Relaxed structures: F-43m BeS(100) on Pnma Sr3SiO(010)

4 cells of BeS(100) on 1 of Sr3SiO(010), with [01-1] along [100]; the film is strained by +3.5% and +3.3% in the plane and −2.9% along its normal. The learned potential PET-MAD placed the film on the substrate, for up to three pairs of terminations. DFT then relaxed up to 6 Å on each side of the interface, with the rest of the substrate held and the rest of the film rigid, and the same atoms of each slab alone.

The interface (32 Be, 10 O, 32 S, 10 Si and 30 Sr atoms), relaxed in r2SCAN+rVV10:
114
Lattice="7.1072 0 0 0 7.1204 0 0 0 57.6" pbc="T T F"
O 3.628 3.911 6.923
Sr 5.492 5.003 7.123
Sr 2.027 5.37 7.175
Sr 3.47 2.804 8.964
Sr 7.014 0.597 9.235
Si 0.224 3.663 9.299
Si 3.832 6.901 9.267
Sr 5.518 5.107 11.392
Sr 1.991 5.497 11.379
O 0.019 0.048 11.707
O 3.568 3.507 11.774
Sr 5.12 1.578 12.051
Sr 1.601 1.992 12.056
Si 3.437 0.025 14.251
Si 6.99 3.535 14.251
Sr 3.598 3.958 14.251
Sr 0.044 6.723 14.251
Sr 5.154 1.602 16.475
Sr 1.6 1.958 16.475
O 0 0 16.765
O 3.554 3.56 16.765
Sr 5.507 5.162 17.055
Sr 1.954 5.519 17.055
Sr 7.063 0.398 19.279
Sr 3.509 3.163 19.279
Si 0.117 3.585 19.279
Si 3.671 7.096 19.279
Sr 5.507 5.162 21.503
Sr 1.954 5.519 21.503
O 0 0 21.793
O 3.554 3.56 21.793
Sr 5.154 1.602 22.083
Sr 1.6 1.958 22.083
Si 3.437 0.025 24.307
Si 6.99 3.535 24.307
Sr 3.598 3.958 24.307
Sr 0.044 6.723 24.307
Sr 5.22 1.681 26.519
Sr 1.689 1.879 26.552
O 3.555 3.558 26.819
O 7.103 0.003 26.864
Sr 5.42 5.206 27.1
Sr 1.88 5.424 27.081
Si 3.672 0.075 28.955
Si 0.149 3.57 29.135
Sr 7.003 0.336 29.34
Sr 3.44 3.101 29.462
Sr 3.065 5.997 31.581
O 3.796 3.749 31.853
Sr 6.335 3.761 31.968
Be 3.417 2.875 32.969
S 1.553 2.458 33.921
S 4.98 5.918 34.13
S 1.444 5.96 34.095
S 5.02 2.341 34.182
Be 6.773 6.061 34.931
Be 1.597 0.721 35.13
Be 1.571 4.117 35.196
Be 4.893 0.62 35.272
Be 4.934 4.102 35.291
S 6.805 0.575 36.424
S 6.811 4.186 36.447
S 3.206 0.613 36.502
S 3.224 4.162 36.515
Be 3.227 2.387 37.656
Be 6.787 2.41 37.693
Be 3.219 5.946 37.654
Be 6.798 5.937 37.7
S 1.455 2.385 38.844
S 5.008 2.385 38.844
S 1.455 5.945 38.844
S 5.008 5.945 38.844
Be 1.455 0.605 40.025
Be 5.008 0.605 40.025
Be 1.455 4.165 40.025
Be 5.008 4.165 40.025
S 3.232 0.605 41.205
S 6.785 0.605 41.205
S 3.232 4.165 41.205
S 6.785 4.165 41.205
Be 3.232 2.385 42.386
Be 6.785 2.385 42.386
Be 3.232 5.945 42.386
Be 6.785 5.945 42.386
S 1.455 2.385 43.566
S 5.008 2.385 43.566
S 1.455 5.945 43.566
S 5.008 5.945 43.566
Be 1.455 0.605 44.747
Be 5.008 0.605 44.747
Be 1.455 4.165 44.747
Be 5.008 4.165 44.747
S 3.232 0.605 45.927
S 6.785 0.605 45.927
S 3.232 4.165 45.927
S 6.785 4.165 45.927
Be 3.231 2.385 47.095
Be 6.781 2.384 47.087
Be 3.228 5.945 47.087
Be 6.785 5.945 47.095
S 1.447 2.382 48.269
S 5.011 2.382 48.27
S 1.457 5.942 48.27
S 5.001 5.943 48.269
Be 1.456 0.6 49.462
Be 5.008 0.603 49.465
Be 1.454 4.163 49.465
Be 5.01 4.16 49.462
S 6.787 0.505 50.673
S 3.23 0.707 50.675
S 3.233 4.065 50.673
S 6.783 4.267 50.675
Be 6.792 2.386 50.764
Be 3.238 5.946 50.764

The strained slab of F-43m BeS(100) alone (32 Be and 32 S atoms), relaxed in r2SCAN+rVV10:
64
Lattice="7.1072 0 0 0 7.1204 0 0 0 30.24" pbc="T T F"
Be 3.224 2.384 6.666
Be 6.777 5.945 6.667
S 1.347 2.385 6.805
S 5.101 2.385 6.804
S 1.547 5.945 6.805
S 4.9 5.945 6.805
Be 1.447 0.604 8.023
Be 5.001 0.605 8.023
Be 1.447 4.165 8.023
Be 5.001 4.164 8.023
S 3.224 0.604 9.227
S 6.778 0.603 9.226
S 3.224 4.163 9.227
S 6.778 4.164 9.227
Be 3.224 2.384 10.404
Be 6.778 2.383 10.402
Be 3.224 5.944 10.402
Be 6.778 5.944 10.404
S 1.447 2.383 11.583
S 5.001 2.383 11.583
S 1.447 5.943 11.583
S 5.001 5.943 11.583
Be 1.447 0.603 12.764
Be 5.001 0.603 12.764
Be 1.447 4.163 12.764
Be 5.001 4.163 12.764
S 3.224 0.603 13.944
S 6.778 0.603 13.944
S 3.224 4.163 13.944
S 6.778 4.163 13.944
Be 3.224 2.383 15.125
Be 6.778 2.383 15.125
Be 3.224 5.943 15.125
Be 6.778 5.943 15.125
S 1.447 2.383 16.305
S 5.001 2.383 16.305
S 1.447 5.943 16.305
S 5.001 5.943 16.305
Be 1.447 0.603 17.486
Be 5.001 0.603 17.486
Be 1.447 4.163 17.486
Be 5.001 4.163 17.486
S 3.224 0.603 18.666
S 6.778 0.603 18.666
S 3.224 4.163 18.666
S 6.778 4.163 18.666
Be 3.224 2.383 19.834
Be 6.774 2.383 19.827
Be 3.22 5.943 19.827
Be 6.778 5.943 19.834
S 1.44 2.381 21.008
S 5.004 2.38 21.009
S 1.45 5.94 21.009
S 4.994 5.941 21.008
Be 1.449 0.598 22.201
Be 5 0.601 22.204
Be 1.447 4.162 22.204
Be 5.003 4.159 22.201
S 6.779 0.503 23.412
S 3.222 0.705 23.415
S 3.226 4.064 23.412
S 6.776 4.265 23.415
Be 6.784 2.384 23.504
Be 3.231 5.944 23.504

The interface (32 Be, 10 O, 32 S, 10 Si and 30 Sr atoms), relaxed in r2SCAN+rVV10:
114
Lattice="7.1072 0 0 0 7.1204 0 0 0 60.48" pbc="T T F"
O 3.628 3.911 7.402
Sr 5.492 5.003 7.602
Sr 2.027 5.37 7.654
Sr 3.47 2.804 9.443
Sr 7.014 0.597 9.714
Si 3.832 6.901 9.746
Si 0.224 3.663 9.779
Sr 5.518 5.107 11.871
Sr 1.991 5.497 11.858
O 0.019 0.048 12.186
O 3.568 3.507 12.253
Sr 5.12 1.578 12.53
Sr 1.601 1.992 12.535
Si 3.437 0.025 14.73
Si 6.99 3.535 14.73
Sr 3.598 3.958 14.73
Sr 0.044 6.723 14.73
Sr 5.154 1.602 16.954
Sr 1.6 1.958 16.954
O 0 0 17.244
O 3.554 3.56 17.244
Sr 5.507 5.162 17.534
Sr 1.954 5.519 17.534
Sr 7.063 0.398 19.758
Sr 3.509 3.163 19.758
Si 0.117 3.585 19.758
Si 3.671 7.096 19.758
Sr 5.507 5.162 21.982
Sr 1.954 5.519 21.982
O 0 0 22.272
O 3.554 3.56 22.272
Sr 5.154 1.602 22.562
Sr 1.6 1.958 22.562
Si 3.437 0.025 24.786
Si 6.99 3.535 24.786
Sr 3.598 3.958 24.786
Sr 0.044 6.723 24.786
Sr 5.156 1.632 27.015
Sr 1.642 1.927 27.017
O 3.546 3.529 27.252
O 7.094 0.028 27.351
Sr 5.426 5.17 27.613
Sr 1.899 5.433 27.607
Si 0.144 3.652 29.679
Si 3.687 6.964 29.663
Sr 7.009 0.494 29.821
Sr 3.455 2.917 30.07
O 3.726 3.847 32.141
Sr 2.233 5.448 32.214
Sr 5.701 4.747 32.256
S 4.222 6.949 33.945
S 0.623 3.478 33.963
Be 4.167 1.17 35.402
Be 0.609 2.195 35.459
Be 0.594 4.721 35.507
Be 4.159 5.704 35.488
S 2.394 1.661 36.416
S 5.931 1.666 36.424
S 2.382 5.225 36.464
S 5.925 5.216 36.478
Be 2.396 3.433 37.636
Be 5.916 3.43 37.648
Be 2.367 7.014 37.639
Be 5.945 7.013 37.643
S 0.605 3.436 38.82
S 4.154 3.437 38.842
S 0.603 7.008 38.832
S 4.155 7.008 38.82
Be 0.602 1.662 40.012
Be 4.156 1.662 40.012
Be 0.602 5.222 40.012
Be 4.156 5.222 40.012
S 2.379 1.662 41.192
S 5.932 1.662 41.192
S 2.379 5.222 41.192
S 5.932 5.222 41.192
Be 2.379 3.442 42.373
Be 5.932 3.442 42.373
Be 2.379 7.002 42.373
Be 5.932 7.002 42.373
S 0.602 3.442 43.553
S 4.156 3.442 43.553
S 0.602 7.002 43.553
S 4.156 7.002 43.553
Be 0.602 1.662 44.734
Be 4.156 1.662 44.734
Be 0.602 5.222 44.734
Be 4.156 5.222 44.734
S 2.379 1.662 45.914
S 5.932 1.662 45.914
S 2.379 5.222 45.914
S 5.932 5.222 45.914
Be 2.379 3.442 47.095
Be 5.932 3.442 47.095
Be 2.379 7.002 47.095
Be 5.932 7.002 47.095
S 0.602 3.441 48.255
S 4.156 3.442 48.276
S 0.602 7.002 48.276
S 4.155 7.002 48.255
Be 4.155 1.637 49.436
Be 0.602 1.686 49.435
Be 0.601 5.197 49.436
Be 4.155 5.246 49.435
S 2.378 1.661 50.624
S 5.932 1.662 50.624
S 2.379 5.222 50.624
S 5.932 5.222 50.624
Be 2.831 3.441 51.659
Be 5.473 3.441 51.661
Be 1.92 7.001 51.661
Be 6.384 7.001 51.659
S 4.152 3.444 53.059
S 0.599 7.004 53.059

The strained slab of F-43m BeS(100) alone (32 Be and 32 S atoms), relaxed in r2SCAN+rVV10:
64
Lattice="7.1072 0 0 0 7.1204 0 0 0 33.6" pbc="T T F"
S 0.577 3.436 7.262
S 4.131 6.996 7.262
Be 4.132 1.207 8.642
Be 0.578 2.105 8.643
Be 0.578 4.767 8.643
Be 4.131 5.665 8.642
S 2.355 1.657 9.708
S 5.908 1.656 9.709
S 2.355 5.216 9.709
S 5.908 5.217 9.709
Be 2.381 3.437 10.903
Be 5.884 3.437 10.903
Be 2.33 6.997 10.902
Be 5.934 6.997 10.903
S 0.579 3.438 12.073
S 4.132 3.438 12.089
S 0.579 6.998 12.089
S 4.132 6.998 12.073
Be 0.58 1.657 13.257
Be 4.133 1.657 13.257
Be 0.58 5.218 13.257
Be 4.133 5.218 13.257
S 2.356 1.657 14.438
S 5.91 1.657 14.438
S 2.356 5.218 14.438
S 5.91 5.218 14.438
Be 2.356 3.438 15.618
Be 5.91 3.438 15.618
Be 2.356 6.998 15.618
Be 5.91 6.998 15.618
S 0.58 3.438 16.799
S 4.133 3.438 16.799
S 0.58 6.998 16.799
S 4.133 6.998 16.799
Be 0.58 1.657 17.979
Be 4.133 1.657 17.979
Be 0.58 5.218 17.979
Be 4.133 5.218 17.979
S 2.356 1.657 19.16
S 5.91 1.657 19.16
S 2.356 5.218 19.16
S 5.91 5.218 19.16
Be 2.356 3.438 20.34
Be 5.91 3.438 20.34
Be 2.356 6.998 20.34
Be 5.91 6.998 20.34
S 0.579 3.437 21.5
S 4.133 3.437 21.521
S 0.58 6.997 21.521
S 4.133 6.997 21.5
Be 4.132 1.633 22.681
Be 0.58 1.681 22.681
Be 0.579 5.193 22.681
Be 4.133 5.242 22.681
S 2.356 1.657 23.869
S 5.91 1.657 23.87
S 2.356 5.218 23.87
S 5.91 5.217 23.869
Be 2.808 3.437 24.905
Be 5.451 3.436 24.906
Be 1.897 6.996 24.906
Be 6.362 6.997 24.905
S 4.13 3.44 26.305
S 0.577 7 26.305
